Relaxed crystal structures

AgCuCdSiTe4 (I-4), relaxed in r2SCAN:
{"group": "I-4", "cell": {"a": 6.263, "c": 12.109}, "sites": [["Ag", "2a", 0, 0, 0], ["Cu", "2b", 0, 0, 0.5], ["Cd", "2c", 0, 0.5, 0.25], ["Si", "2d", 0, 0.5, 0.75], ["Te", "8g", 0.2145, 0.2586, 0.6217]]}

Cu2CdGeTeS3 (Cm), relaxed in r2SCAN:
{"group": "Cm", "cell": {"a": 8.033, "b": 7.992, "c": 6.672, "beta": 125.58}, "sites": [["Cu", "4b", 0, 0.2234, 0], ["Cd", "2a", 0.4881, 0, 0.4547], ["Ge", "2a", 0.9656, 0, 0.4669], ["Te", "2a", 0.3575, 0, 0.7596], ["S", "2a", 0.8784, 0, 0.7346], ["S", "4b", 0.3474, 0.2754, 0.2073]]}

AgCuCdSiS4 (Pc), relaxed in r2SCAN:
{"group": "Pn", "cell": {"a": 7.703, "b": 6.666, "c": 6.42, "beta": 90.31}, "sites": [["Cu", "2a", 0.25, 0.1819, 0], ["Ag", "2a", 0.7576, 0.1718, 0.0083], ["Cd", "2a", 0.0029, 0.3525, 0.4927], ["Si", "2a", 0.0036, 0.6787, 0.9918], ["S", "2a", 0.0195, 0.3739, 0.89], ["S", "2a", 0.9872, 0.6957, 0.3237], ["S", "2a", 0.2272, 0.8486, 0.8973], ["S", "2a", 0.7798, 0.8176, 0.8549]]}
